Relaxed point defects in Cd2Ge2AsP3 (C2)

Each is one defect in a periodic cell, named by the atoms that it adds and removes. Nearby atoms may have rearranged, and its site needn't be the most stable one. Unless it was free, the lattice is the bulk crystal's, which may come from another functional.

One interstitial P atom (As6Cd12Ge12P19, charge -1), loosely relaxed in r2SCAN:
49
Lattice="3.4772 -8.6948 5.157 3.4772 8.6948 5.157 -5.4028 0 10.3418" pbc="T T T"
P 1.165 -1.603 3.677
Cd -0.757 -0.094 4.492
As 3.385 1.405 5.021
As 3.376 6.958 5.022
Cd 1.788 -2.845 5.834
Cd 1.426 3.014 5.76
P -0.072 -4.419 6.613
P -0.42 1.446 6.553
Ge 3.903 0.157 7.047
Ge 3.978 5.688 7.043
Ge 3.925 -5.964 7.09
P 2.098 -7.24 7.707
P 2.09 -1.118 7.709
P 2.094 4.494 7.714
Ge 0.27 -5.964 8.322
Ge 0.284 0.162 8.373
Ge 0.203 5.688 8.376
P 4.257 -4.426 8.808
P -1.35 -1.37 8.825
P -1.543 4.194 8.826
P 4.62 1.439 8.867
Cd -3.508 -0.145 9.495
Cd 2.392 -2.852 9.579
Cd 2.783 3.013 9.659
As 0.564 -4.581 10.276
As 0.822 1.405 10.397
As 0.809 6.965 10.394
Cd 4.946 -0.104 10.934
Cd -1.35 -2.852 10.974
Cd -1.412 2.649 11.021
P 3.023 -1.613 11.735
P -3.295 1.169 11.753
P -1.315 4.905 12.084
Ge 1.26 -5.847 12.21
Ge 1.31 -0.124 12.23
Ge 1.715 5.722 12.328
P -0.607 -7.097 12.883
P -0.606 -1.308 12.878
Ge -2.938 5.713 13.431
Ge -2.521 -0.118 13.526
Ge -2.473 -5.845 13.551
P 0.103 4.908 13.685
P 2.092 1.163 14.004
Cd 0.217 2.649 14.735
Cd 0.133 -2.851 14.782
As -1.783 -4.575 15.485
Cd 2.285 -0.151 16.277
P 0.128 -1.379 16.934
P 0.324 4.195 16.938

One interstitial P atom (As6Cd12Ge12P19, charge -3), loosely relaxed in r2SCAN:
49
Lattice="3.4772 -8.6948 5.157 3.4772 8.6948 5.157 -5.4028 0 10.3418" pbc="T T T"
P 1.17 -1.541 3.748
Cd -0.773 -0.025 4.457
As 3.316 6.874 4.995
As 3.367 1.375 5.088
Cd 1.981 -2.815 5.825
Cd 1.296 2.864 5.854
P 0.094 -4.355 6.553
P -0.526 1.337 6.653
Ge 4.009 0.088 7.035
Ge 3.963 5.809 7.094
Ge 3.9 -5.938 7.166
P 2.046 -7.217 7.674
P 2.127 -1.122 7.731
P 2.081 4.52 7.695
Ge 0.251 -5.905 8.299
Ge 0.215 5.762 8.313
Ge 0.211 0.003 8.428
P -1.499 -1.524 8.812
P 4.553 1.533 8.831
P 4.319 -4.503 8.905
Cd -3.618 -0.182 9.501
Cd 2.551 -2.814 9.578
Cd 2.665 3.05 9.703
As 0.677 -4.555 10.26
As 0.778 7.054 10.32
As 0.642 1.449 10.365
Cd 4.957 -0.038 10.838
Cd -1.668 2.823 10.838
Cd -1.223 -2.859 10.995
P 2.998 -1.465 11.734
P -3.333 1.183 11.758
P -3.107 -4.35 11.864
P -1.531 5.09 12.09
Ge 1.742 5.692 12.144
Ge 1.231 -5.835 12.223
Ge 1.266 0.034 12.268
P 0.31 4.025 12.502
P -0.637 -7.089 12.862
P -0.594 -1.247 12.887
Ge -2.507 -0.072 13.538
Ge -2.472 -5.817 13.577
P 1.861 -4.338 13.893
P 1.972 1.357 14.054
Ge -2.231 4.632 14.206
Cd 0.023 2.986 14.858
Cd 0.153 -2.595 14.952
As -1.632 -4.586 15.489
Cd 2.159 -0.088 16.189
P 0.288 -1.438 17.218

One interstitial P atom (As6Cd12Ge12P19, charge +2, atomic moments summing to 0.5 μB), loosely relaxed in r2SCAN:
49
Lattice="3.4772 -8.6948 5.157 3.4772 8.6948 5.157 -5.4028 0 10.3418" pbc="T T T"
P 1.113 -1.481 3.716
P 0.946 4.035 3.835
Cd -0.772 0.062 4.532
As 3.494 -4.564 5.194
As 3.415 6.972 5.18
Cd 1.682 -2.78 5.813
Cd 1.574 2.782 5.991
P -0.152 -4.403 6.535
P -0.389 1.332 6.676
Ge 3.978 -5.982 7.106
Ge 4.156 -0.023 7.102
Ge 3.975 5.724 7.171
P 2.089 -7.196 7.701
P 2.271 -1.276 7.747
P 2.111 4.495 7.81
Ge 0.324 -5.832 8.294
Ge 0.179 5.679 8.318
Ge 0.33 -0.095 8.37
P -1.39 -1.577 8.874
P 4.706 1.392 8.85
P -1.53 4.229 8.861
Cd -3.432 -0.164 9.603
Cd 2.642 -2.917 9.657
Cd 2.752 2.852 9.651
As 0.729 -4.583 10.333
As 0.777 1.255 10.316
As 0.635 6.993 10.372
Cd 4.968 -0.053 10.953
Cd -1.201 2.867 11.022
Cd -1.175 -2.904 11.064
P 3.052 -1.528 11.787
P -3.108 1.323 11.754
Ge 1.273 -0.095 12.241
P -0.947 6.968 12.16
Ge 1.342 -5.882 12.29
Ge 1.574 5.617 12.318
P -0.649 4.698 12.765
P -0.598 -1.292 12.939
P -0.55 -7.057 13.004
Ge -2.493 -0.058 13.538
Ge -2.458 -5.822 13.554
P 1.856 1.603 13.764
Ge -2.721 5.439 13.777
Cd 0.014 -2.989 14.702
Cd -0.031 3.065 14.77
As -1.853 1.272 15.476
Cd 2.479 0.657 15.918
P 0.346 -1.829 17.008
P 0.361 4.319 16.984

One interstitial P atom (As6Cd12Ge12P19, charge -2, atomic moments summing to 0.5 μB), relaxed in r2SCAN:
49
Lattice="3.4772 -8.6948 5.157 3.4772 8.6948 5.157 -5.4028 0 10.3418" pbc="T T T"
P 1.173 -1.505 3.727
Cd -0.76 0.016 4.423
As 3.383 6.857 5.036
As 3.373 1.32 5.115
Cd 1.91 -2.836 5.788
Cd 1.301 2.82 5.854
P -0.002 -4.351 6.541
P -0.533 1.323 6.651
Ge 4.029 0.046 7.079
Ge 3.967 5.79 7.125
Ge 3.926 -5.921 7.156
P 2.054 -7.205 7.632
P 2.136 -1.186 7.717
P 2.089 4.485 7.687
Ge 0.252 -5.895 8.286
Ge 0.223 5.716 8.306
Ge 0.228 -0.038 8.371
P -1.503 -1.516 8.791
P 4.217 -4.516 8.943
P 4.593 1.484 8.856
Cd 2.468 -2.822 9.617
Cd -3.575 -0.121 9.585
Cd 2.713 3.013 9.667
As 0.788 7.083 10.246
As 0.643 -4.593 10.296
As 0.765 1.325 10.302
Cd -1.26 -2.889 10.945
Cd 4.983 -0.099 10.851
Cd -1.298 2.851 10.946
P 3.019 -1.508 11.749
P -3.183 1.32 11.768
P -3.112 -4.361 11.89
Ge 1.695 5.758 12.087
P -1.767 5.264 12.157
Ge 1.23 -5.863 12.275
Ge 1.286 -0.023 12.254
P 0.101 4.331 12.739
P -0.607 -1.262 12.824
P -0.635 -7.12 12.881
Ge -2.487 -0.061 13.512
Ge -2.46 -5.842 13.583
P 1.896 -4.38 13.958
P 1.917 1.418 13.976
Ge -2.358 4.615 14.289
Cd 0.106 -2.661 14.824
Cd -0.023 2.956 14.929
As -1.673 -4.575 15.487
Cd 2.219 0.008 16.096
P 0.371 -1.424 17.04

One interstitial As atom (As7Cd12Ge12P18, charge +1), relaxed in r2SCAN:
49
Lattice="3.4772 -8.6948 5.157 3.4772 8.6948 5.157 -5.4028 0 10.3418" pbc="T T T"
P 1.141 -1.547 3.68
Cd -0.755 -0.035 4.503
As 3.456 1.204 5.149
As 3.467 -4.538 5.161
Cd 1.492 -2.954 5.819
Cd 1.473 2.824 5.789
P -0.477 1.359 6.638
Ge 3.984 -0.13 7.084
Ge 3.98 5.679 7.147
Ge 3.903 -5.79 7.204
P 2.051 -1.31 7.68
P 2.081 4.46 7.672
P 2.131 -7.162 7.752
Ge 0.226 -5.955 8.31
Ge 0.151 -0.126 8.346
Ge 0.25 5.733 8.315
As -3.52 -1.159 8.698
P -1.379 -1.934 8.796
P 4.656 1.323 8.792
P 4.498 -4.357 8.918
Cd 2.666 2.735 9.472
Cd 2.666 -2.759 9.643
Cd -3.42 1.061 9.85
As 0.783 -4.505 10.192
As 0.699 1.189 10.298
As 0.805 6.975 10.314
Cd 5.113 0.02 10.929
Cd -1.11 2.974 10.917
Cd -1.188 -3.047 11.15
P 3.145 4.042 11.609
P 3.142 -1.459 11.77
P -3.03 1.661 12.131
Ge 1.398 5.451 12.123
Ge 1.318 -5.759 12.168
Ge 1.32 -0.077 12.283
P -0.648 -6.839 12.738
P -0.582 -1.318 12.881
P -0.554 4.411 12.895
Ge -2.558 -5.796 13.509
Ge -2.476 -0.128 13.547
Ge -2.522 5.589 13.49
P 1.934 -4.367 13.94
P 1.958 1.313 14.058
Cd 0.013 -2.897 14.797
Cd 0.014 2.808 14.78
As -1.831 6.93 15.437
Cd 2.327 -0.084 16.252
P 0.276 4.248 16.923
P 0.35 -1.577 16.955

One interstitial As atom (As7Cd12Ge12P18, charge +3), relaxed in r2SCAN:
49
Lattice="3.4772 -8.6948 5.157 3.4772 8.6948 5.157 -5.4028 0 10.3418" pbc="T T T"
P 1.07 -1.293 3.38
P 1.278 4.21 3.711
Cd -0.794 0.126 4.469
As 3.432 1.181 5.141
As 3.411 -4.597 5.175
Cd 1.831 -2.14 5.518
Cd 1.551 2.873 5.888
P -0.398 1.411 6.644
Ge 3.972 5.674 7.05
Ge 4.299 -5.958 7.118
Ge 4.063 -0.105 7.11
As 1.758 -4.552 7.154
P 2.068 -6.893 7.544
P 2.168 -1.303 7.831
P 2.114 4.483 7.768
Ge 0.239 -0.065 8.356
Ge 0.224 5.72 8.364
Ge -0.093 -6.135 8.671
P -1.483 -1.53 8.849
P 4.649 1.34 8.823
Cd 2.723 2.804 9.546
Cd -3.44 -0.073 9.624
Cd 2.784 -3.009 9.696
As 0.788 1.215 10.334
As 0.851 7.036 10.303
As 0.72 -4.617 10.367
Cd 4.997 -0.036 10.944
Cd -1.226 -2.946 10.953
Cd -1.028 3 10.962
P -2.878 1.38 11.666
P 3.103 -1.537 11.778
P 2.918 3.914 11.905
Ge 1.29 -5.888 12.347
Ge 1.265 -0.187 12.253
Ge 1.395 5.746 12.284
P -0.608 -1.408 12.853
P -0.477 4.485 12.921
P -0.584 -7.11 12.957
Ge -2.374 -0.039 13.42
Ge -2.503 -5.918 13.483
Ge -2.397 5.678 13.535
P 1.902 -4.383 14.026
P 1.717 1.089 14.175
Cd 0.021 -2.839 14.834
Cd -0.056 2.863 14.839
As -1.925 7.025 15.471
Cd 2.365 -0.154 16.327
P 0.393 -1.588 16.993
P 0.365 4.26 16.952

One interstitial As atom (As7Cd12Ge12P18, charge -1), loosely relaxed in r2SCAN:
49
Lattice="3.4772 -8.6948 5.157 3.4772 8.6948 5.157 -5.4028 0 10.3418" pbc="T T T"
P 1.186 -1.599 3.69
Cd -0.73 -0.075 4.47
Cd 1.44 3.037 5.748
Cd 1.82 -2.843 5.838
P -0.401 1.467 6.536
P -0.052 -4.4 6.61
Ge 3.933 0.194 7.038
Ge 3.997 5.714 7.041
Ge 3.939 -5.943 7.086
P 2.109 -7.217 7.7
P 2.128 -1.097 7.688
P 2.109 4.517 7.699
Ge 0.282 -5.946 8.321
Ge 0.328 0.184 8.345
Ge 0.22 5.706 8.374
P 4.257 -4.402 8.804
P -1.305 -1.335 8.823
P -1.523 4.199 8.823
P 4.635 1.469 8.866
Cd -3.486 -0.14 9.454
Cd 2.399 -2.819 9.573
Cd 2.804 3.055 9.649
As 0.58 -4.556 10.268
As 0.862 1.415 10.371
As 0.837 6.991 10.388
Cd 4.958 -0.079 10.929
Cd -1.335 -2.833 10.967
Cd -1.419 2.535 10.974
P 3.039 -1.592 11.733
P -3.332 1.136 11.751
As -1.294 4.891 11.981
Ge 1.279 -5.826 12.196
Ge 1.325 -0.105 12.219
Ge 1.754 5.757 12.332
P -0.59 -7.075 12.864
P -0.593 -1.285 12.868
Ge -2.939 5.742 13.439
Ge -2.452 -5.825 13.547
Ge -2.51 -0.108 13.531
P 0.158 4.965 13.716
P 2.093 1.191 13.991
Cd 0.227 2.687 14.719
Cd 0.154 -2.823 14.766
As -2.001 1.434 15.351
As -2.012 6.985 15.36
As -1.751 -4.558 15.478
Cd 2.306 -0.126 16.253
P 0.149 -1.35 16.929
P 0.338 4.215 16.935

One interstitial As atom (As7Cd12Ge12P18, charge -3), loosely relaxed in r2SCAN:
49
Lattice="3.4772 -8.6948 5.157 3.4772 8.6948 5.157 -5.4028 0 10.3418" pbc="T T T"
P 1.171 -1.543 3.756
Cd -0.776 -0.033 4.456
As 3.305 6.88 5.005
As 3.359 1.398 5.07
Cd 2.009 -2.811 5.82
Cd 1.275 2.851 5.871
P 0.126 -4.353 6.546
P -0.543 1.324 6.66
Ge 3.982 0.13 7.033
Ge 3.953 5.811 7.1
Ge 3.909 -5.933 7.168
P 2.058 -7.218 7.676
P 2.124 -1.115 7.726
P 2.068 4.522 7.695
Ge 0.266 -5.906 8.291
Ge 0.203 5.762 8.319
Ge 0.197 -0.013 8.427
P -1.509 -1.545 8.811
P 4.552 1.543 8.841
P 4.309 -4.511 8.924
Cd -3.623 -0.193 9.483
Cd 2.552 -2.806 9.573
Cd 2.671 3.066 9.703
As 0.677 -4.552 10.252
As 0.781 7.044 10.33
As 0.657 1.445 10.351
Cd 4.948 -0.032 10.847
Cd -1.654 2.772 10.819
Cd -1.227 -2.873 10.995
P 2.994 -1.469 11.733
P -3.348 1.169 11.751
As -1.545 5.128 12.069
Ge 1.755 5.665 12.144
Ge 1.229 -5.826 12.22
Ge 1.271 0.036 12.262
P 0.378 3.95 12.508
P -0.638 -7.079 12.863
P -0.599 -1.235 12.865
Ge -2.515 -0.072 13.532
Ge -2.471 -5.811 13.585
P 1.845 -4.335 13.901
P 1.998 1.341 14.05
Ge -2.248 4.624 14.27
Cd 0.13 -2.549 14.935
Cd 0.055 2.97 14.87
As -1.608 -4.582 15.489
Cd 2.171 -0.076 16.194
P 0.363 4.344 17.026
P 0.258 -1.382 17.204

One interstitial As atom (As7Cd12Ge12P18, charge +2, atomic moments summing to 0.6 μB), relaxed in r2SCAN:
49
Lattice="3.4772 -8.6948 5.157 3.4772 8.6948 5.157 -5.4028 0 10.3418" pbc="T T T"
P 1.165 -1.556 3.691
Cd -0.737 -0.048 4.499
As 3.465 1.196 5.16
Cd 1.528 -2.964 5.816
Cd 1.511 2.832 5.805
P -0.443 1.368 6.613
Ge 3.96 -0.132 7.104
Ge 3.924 -5.81 7.226
Ge 4.034 5.669 7.153
P 2.033 -1.322 7.697
P 2.113 4.474 7.669
P 2.139 -7.164 7.766
Ge 0.244 -5.95 8.33
Ge 0.17 -0.07 8.343
Ge 0.26 5.719 8.316
P -1.444 -1.805 8.805
P 4.64 1.317 8.81
P -1.534 4.306 8.802
P 4.513 -4.365 8.933
Cd 2.688 2.79 9.507
Cd 2.658 -2.777 9.656
Cd -3.527 1.082 9.865
As 0.771 -4.521 10.222
As 0.731 1.215 10.303
As 0.81 6.981 10.304
Cd -1.1 2.966 10.946
Cd 5.072 0.03 10.956
Cd -1.186 -3.008 11.107
P 3.154 4.092 11.664
P 3.14 -1.477 11.777
P -3.012 1.618 12.136
Ge 1.395 5.497 12.139
Ge 1.347 -5.784 12.187
Ge 1.327 -0.082 12.27
P -0.633 -6.939 12.68
P -0.563 -1.327 12.876
P -0.569 4.446 12.917
Ge -2.543 -5.855 13.516
Ge -2.553 5.61 13.481
Ge -2.445 -0.154 13.57
As -0.176 7.518 13.711
P 1.936 1.347 14.016
Cd 0.009 -2.917 14.78
Cd 0.001 2.824 14.789
As -1.906 -4.588 15.502
As -1.859 6.958 15.457
Cd 2.261 -0.125 16.101
P 0.313 -1.58 16.942
P 0.333 4.23 16.928

One interstitial As atom (As7Cd12Ge12P18, charge -2, atomic moments summing to 0.5 μB), loosely relaxed in r2SCAN:
49
Lattice="3.4772 -8.6948 5.157 3.4772 8.6948 5.157 -5.4028 0 10.3418" pbc="T T T"
P 1.172 -1.505 3.735
Cd -0.772 0.003 4.431
As 3.345 1.35 5.095
As 3.38 6.86 5.053
Cd 1.946 -2.833 5.778
Cd 1.27 2.822 5.868
P 0.038 -4.344 6.535
P -0.546 1.311 6.658
Ge 3.979 0.105 7.074
Ge 3.961 5.791 7.136
Ge 3.936 -5.919 7.165
P 2.066 -7.209 7.638
P 2.134 -1.189 7.713
P 2.079 4.488 7.691
Ge 0.265 -5.895 8.275
Ge 0.215 5.715 8.32
Ge 0.218 -0.062 8.367
P -1.515 -1.533 8.795
P 4.589 1.491 8.87
P 4.213 -4.515 8.956
Cd 2.466 -2.82 9.621
Cd -3.579 -0.125 9.584
Cd 2.721 3.03 9.672
As 0.642 -4.597 10.291
As 0.792 1.304 10.281
As 0.782 7.066 10.271
Cd -1.267 -2.906 10.941
Cd 4.98 -0.1 10.861
Cd -1.265 2.803 10.931
P 3.02 -1.514 11.753
P -3.183 1.317 11.764
P -3.118 -4.364 11.903
As -1.773 5.302 12.115
Ge 1.706 5.724 12.099
Ge 1.293 -0.025 12.248
Ge 1.23 -5.859 12.278
P 0.168 4.233 12.733
P -0.615 -1.251 12.796
P -0.634 -7.114 12.888
Ge -2.494 -0.062 13.507
Ge -2.46 -5.841 13.593
P 1.883 -4.379 13.97
P 1.938 1.41 13.966
Ge -2.36 4.611 14.329
Cd 0.08 -2.628 14.798
Cd -0.002 2.937 14.951
As -1.649 -4.58 15.49
Cd 2.237 0.037 16.095
P 0.305 -1.314 16.978

One interstitial Cd atom (As6Cd13Ge12P18, charge +2), loosely relaxed in r2SCAN:
49
Lattice="3.4772 -8.6948 5.157 3.4772 8.6948 5.157 -5.4028 0 10.3418" pbc="T T T"
P 1.168 -1.524 3.693
P 1.129 4.275 3.701
Cd -0.622 0.131 4.465
As 3.429 1.25 5.129
As 3.39 -4.599 5.153
As 3.473 7.085 5.227
Cd 1.514 -2.878 5.835
Cd 1.5 2.894 5.819
P -0.391 1.383 6.664
Ge 4.012 -5.867 7.115
Ge 3.924 -0.025 7.107
Ge 4.028 5.712 7.124
P 2.129 -7.098 7.717
P 2.108 -1.316 7.742
P 2.185 4.438 7.708
Ge 0.332 5.694 8.247
Ge 0.263 -5.88 8.37
Ge 0.253 -0.074 8.381
P 4.635 1.38 8.828
P -1.491 4.254 8.775
P -1.516 -1.486 8.905
Cd 2.707 -2.896 9.646
Cd -3.456 -0.014 9.682
Cd 2.76 2.92 9.658
As 0.777 -4.563 10.324
As 0.857 1.237 10.326
As 0.915 7.041 10.294
Cd -1.285 5.729 10.868
Cd -1.159 -2.922 10.998
Cd 4.986 0.026 10.977
Cd -1.129 2.746 11.013
P 3.102 -1.507 11.764
P -3.11 1.383 11.806
P 3.118 4.267 11.811
Ge 1.264 -5.936 12.241
Ge 1.332 -0.089 12.292
Ge 1.421 5.725 12.37
P -0.593 -1.269 12.854
P -0.586 -7.122 12.952
P -0.557 4.51 13.007
Ge -2.484 -5.888 13.499
Ge -2.479 -0.079 13.517
Ge -2.519 5.746 13.673
P 1.962 1.374 14.004
Cd -0.259 -2.918 14.683
Cd 0.05 2.795 14.89
Cd 2.318 0.077 16.165
P 0.398 4.288 16.945
P 0.328 -1.491 17.039

One interstitial Ge atom (As6Cd12Ge13P18, charge +4), loosely relaxed in r2SCAN:
49
Lattice="3.4772 -8.6948 5.157 3.4772 8.6948 5.157 -5.4028 0 10.3418" pbc="T T T"
P 1.159 -1.526 3.678
Cd -0.81 -0.089 4.488
As 3.4 1.346 5.117
As 3.469 7.071 5.187
Cd 1.293 -2.919 5.72
Cd 1.412 2.882 5.956
P -0.467 1.303 6.601
Ge 3.737 -2.976 7.006
Ge 4.05 -6.127 7.149
Ge 3.976 0.165 7.148
Ge 4.006 5.712 7.11
P 2.121 4.515 7.729
P 2.096 -7.185 7.756
P 2.214 -1.245 7.866
Ge 0.254 -5.905 8.373
Ge 0.103 -0.109 8.371
Ge 0.246 5.705 8.375
P 4.613 -4.389 8.715
P -1.444 4.179 8.845
P -1.578 -1.584 8.884
P 4.615 1.485 8.922
Cd -3.461 -0.041 9.627
Cd 2.629 2.928 9.636
Cd 2.585 -2.866 9.915
As 0.729 -4.596 10.342
As 0.773 1.193 10.293
As 0.716 6.993 10.366
Cd -1.157 -2.885 11.039
Cd 4.985 -0.008 10.966
Cd -1.201 2.823 11.009
P -3.043 1.237 11.814
P 3.066 4.223 11.809
P 3.109 -1.459 11.892
Ge 1.285 -5.917 12.284
Ge 1.299 -0.062 12.295
Ge 1.301 5.686 12.305
P -0.555 -1.305 12.923
P -0.571 4.44 12.884
P -0.637 -7.095 12.957
Ge -2.534 -5.832 13.451
Ge -2.436 -0.129 13.59
Ge -2.326 5.713 13.609
P 1.896 1.422 13.996
Cd 0.283 -2.857 14.671
Cd 0.013 2.914 14.834
As -1.602 -4.702 15.495
Cd 2.396 0.086 16.093
P 0.382 4.328 16.929
P 0.203 -1.557 17.031

One interstitial Ge atom (As6Cd12Ge13P18, charge +2), loosely relaxed in r2SCAN:
49
Lattice="3.4772 -8.6948 5.157 3.4772 8.6948 5.157 -5.4028 0 10.3418" pbc="T T T"
P 1.17 -1.509 3.691
P 1.028 4.221 3.782
Cd -0.744 -0.023 4.502
As 3.503 1.239 5.195
Cd 1.632 -2.888 5.795
Cd 1.551 2.858 5.895
P -0.385 1.362 6.608
Ge 4.006 -0.08 7.145
Ge 3.968 -5.885 7.16
Ge 4.04 5.699 7.15
P 2.131 -7.165 7.744
P 2.122 -1.325 7.741
P 2.125 4.513 7.742
Ge 0.287 -5.888 8.322
Ge 0.238 -0.075 8.331
Ge 0.21 5.704 8.331
P -1.518 -1.556 8.828
P -1.547 4.252 8.821
P 4.638 1.357 8.868
Cd 2.703 2.852 9.58
Cd 2.619 -2.888 9.686
Cd -3.37 0.211 9.954
As 0.703 -4.582 10.316
As 0.746 1.238 10.285
As 0.759 7.022 10.329
Cd -1.213 -2.903 11.031
Cd 5.001 -0.017 10.982
Cd -1.116 2.963 10.984
P 3.23 4.212 11.695
P 3.087 -1.508 11.787
P -3.003 1.523 11.991
Ge 1.29 -0.087 12.225
Ge 1.491 5.6 12.216
Ge 1.317 -5.914 12.255
P -0.575 -7.175 12.91
P -0.576 -1.304 12.91
P -0.574 4.554 12.912
Ge -0.561 7.34 12.916
Ge -2.469 -5.916 13.565
Ge -2.44 -0.083 13.594
Ge -2.638 5.613 13.597
P 1.861 1.513 13.832
Cd 0.054 -2.909 14.787
Cd -0.03 2.957 14.834
As -1.861 -4.586 15.508
As -1.909 7.023 15.498
Cd 2.196 0.205 15.879
P 0.361 -1.552 16.982
P 0.396 4.249 16.998

One interstitial Ge atom (As6Cd12Ge13P18, charge +3, atomic moments summing to 0.6 μB), relaxed in r2SCAN:
49
Lattice="3.4772 -8.6948 5.157 3.4772 8.6948 5.157 -5.4028 0 10.3418" pbc="T T T"
P 1.19 4.268 3.625
P 1.15 -1.516 3.668
Cd -0.798 -0.064 4.504
As 3.428 1.321 5.11
As 3.478 7.071 5.204
Cd 1.316 -2.917 5.727
Cd 1.455 2.862 5.943
P -0.448 1.324 6.623
Ge 4.018 -6.071 7.125
Ge 3.819 -2.954 7.053
Ge 3.966 0.109 7.133
Ge 4.003 5.699 7.12
P 2.114 4.497 7.738
P 2.096 -7.175 7.765
P 2.14 -1.268 7.774
Ge 0.245 -5.9 8.371
Ge 0.137 -0.069 8.407
Ge 0.233 5.701 8.369
P -1.491 4.207 8.847
P -1.558 -1.56 8.884
P 4.614 1.449 8.896
Cd -3.451 -0.033 9.643
Cd 2.65 2.909 9.644
Cd 2.608 -2.882 9.845
As 0.728 -4.588 10.34
As 0.756 1.233 10.34
As 0.744 6.994 10.348
Cd -1.165 -2.884 11.034
Cd 4.983 -0.005 10.975
Cd -1.2 2.871 11.016
P -3.059 1.295 11.799
P 3.059 4.233 11.805
P 3.098 -1.478 11.859
Ge 1.286 -5.913 12.282
Ge 1.295 -0.075 12.3
Ge 1.315 5.701 12.306
P -0.606 -7.131 12.928
P -0.569 -1.313 12.933
P -0.547 4.454 12.905
Ge -2.507 -5.888 13.425
Ge -2.454 -0.11 13.556
Ge -2.313 5.721 13.618
P 1.916 1.395 14.005
Cd 0.148 -2.921 14.718
Cd 0.036 2.897 14.828
As -1.835 -4.655 15.495
Cd 2.379 0.035 16.101
P 0.383 4.307 16.931
P 0.322 -1.505 17.029

One interstitial Ge atom (As6Cd12Ge13P18, charge +1, atomic moments summing to 0.6 μB), relaxed in r2SCAN:
49
Lattice="3.4772 -8.6948 5.157 3.4772 8.6948 5.157 -5.4028 0 10.3418" pbc="T T T"
P 1.178 -1.501 3.695
Cd -0.752 -0.051 4.551
Cd 1.761 -2.835 5.793
Cd 1.527 2.865 5.881
P -0.035 -4.517 6.501
P -0.415 1.397 6.626
Ge 4.025 -0.044 7.129
Ge 4.024 5.715 7.142
Ge 3.933 -5.924 7.171
P 2.132 -7.252 7.743
P 2.115 -1.249 7.74
P 2.126 4.507 7.739
Ge 0.323 -5.93 8.309
Ge 0.208 -0.037 8.348
Ge 0.231 5.72 8.334
P -1.504 -1.584 8.778
P 4.667 1.391 8.847
P -1.535 4.286 8.824
P 4.29 -4.502 8.972
Cd 2.726 2.857 9.59
Cd 2.484 -2.834 9.685
Cd -3.426 0.205 9.882
As 0.639 -4.588 10.305
As 0.74 1.279 10.31
As 0.792 6.964 10.365
Cd 5.01 -0.04 10.931
Cd -1.248 -2.852 11.009
Cd -1.129 3.013 11.014
P 3.08 -1.499 11.778
P -3.019 1.513 11.954
Ge 1.295 -0.066 12.241
Ge 1.614 5.451 12.192
Ge 1.291 -5.858 12.26
P -0.574 -7.12 12.909
P -0.575 -1.292 12.91
P -0.575 4.63 12.92
Ge -0.557 7.135 12.934
Ge -2.442 -5.862 13.559
Ge -2.443 -0.064 13.579
Ge -2.765 5.469 13.617
P 1.883 1.496 13.875
Cd 0.09 -2.859 14.809
Cd -0.008 2.998 14.809
As -1.799 -4.59 15.516
As -1.894 1.279 15.513
As -1.939 6.968 15.458
Cd 2.25 0.176 15.958
P 0.338 -1.576 17.031
P 0.387 4.281 16.994

P in place of one Cd atom (As6Cd11Ge12P19, charge +3), relaxed in r2SCAN:
48
Lattice="3.4772 -8.6948 5.157 3.4772 8.6948 5.157 -5.4028 0 10.3418" pbc="T T T"
P 1.205 4.305 3.697
P 0.96 -1.356 3.81
P -0.785 -0.027 4.501
As 3.427 -4.617 5.228
Cd 1.578 2.894 5.781
Cd 1.524 -2.911 5.866
P -0.375 1.26 6.411
Ge 4.08 -0.078 7.126
Ge 3.879 5.729 7.118
Ge 4.076 -5.911 7.198
P 2.204 -1.336 7.713
P 2.067 4.444 7.757
P 2.18 -7.294 7.921
Ge 0.299 -0.165 8.291
Ge 0.231 5.745 8.263
Ge 0.198 -5.959 8.432
P -1.496 -1.515 8.848
P -1.492 4.233 8.813
P 4.662 1.365 8.884
Cd 2.73 -2.924 9.627
Cd 2.706 2.832 9.644
Cd -3.42 -0.003 9.667
As 0.731 -4.521 10.287
As 0.716 1.229 10.262
As 0.883 7.15 10.281
Cd -1.224 -2.884 11.017
Cd 4.986 -0.064 10.998
Cd -1.167 2.904 10.99
P 3.013 -1.499 11.748
P -3.065 1.381 11.814
P 3.161 4.185 11.778
Ge 1.264 -5.872 12.194
Ge 1.203 -0.097 12.267
Ge 1.453 5.695 12.318
P -0.518 4.558 12.82
P -0.566 -7.097 12.933
P -0.676 -1.35 12.963
Ge -2.417 5.74 13.513
Ge -2.473 -5.877 13.563
Ge -2.476 0.021 13.607
P 1.856 1.373 13.998
Cd 0.012 -2.98 14.84
Cd 0.053 3.034 14.813
As -1.838 1.309 15.543
As -1.91 7.059 15.49
Cd 2.286 0.079 16.157
P 0.445 -1.526 16.933
P 0.329 4.363 17.065

P in place of one Cd atom (As6Cd11Ge12P19, charge +1), loosely relaxed in r2SCAN:
48
Lattice="3.4772 -8.6948 5.157 3.4772 8.6948 5.157 -5.4028 0 10.3418" pbc="T T T"
P 0.985 -1.575 3.539
P 1.183 4.293 3.682
P -0.505 -0.076 4.495
As 3.411 1.263 5.126
As 3.41 -4.595 5.225
Cd 1.502 -2.839 5.771
Cd 1.366 2.805 5.812
P -0.637 1.385 6.582
P -0.275 -4.48 6.688
Ge 3.965 5.561 7.003
Ge 4.024 -0.034 7.11
Ge 4.032 -5.931 7.187
P 2.113 -1.264 7.682
P 2.076 4.387 7.707
P 2.203 -7.333 7.93
Ge 0.216 -0.024 8.307
Ge 0.32 5.787 8.299
Ge 0.262 -5.985 8.484
P -1.496 -1.5 8.88
P 4.619 1.386 8.891
P -1.51 4.451 8.967
Cd 2.702 -2.894 9.561
Cd -3.461 -0.026 9.657
Cd 2.697 2.895 9.698
As 1.048 7.209 10.244
As 0.735 1.243 10.324
As 0.785 -4.536 10.362
Cd -1.207 -2.938 10.995
Cd 5.013 -0.06 10.999
Cd -1.167 2.915 11.002
P 3.047 -1.523 11.73
P -3.079 1.378 11.793
Ge 1.248 -0.126 12.278
Ge 1.471 5.734 12.313
Ge 1.295 -5.721 12.429
P -0.505 4.569 12.833
P -0.656 -1.371 12.932
P -0.555 -7.023 12.991
Ge -2.534 -0.102 13.519
Ge -2.438 5.734 13.479
Ge -2.492 -5.89 13.564
P 1.905 1.325 14.015
Cd -0.003 2.876 14.729
Cd -0.047 -2.866 14.921
As -1.931 6.995 15.468
Cd 2.442 0.094 16.202
P 0.384 4.188 16.928
P 0.458 -1.432 16.96
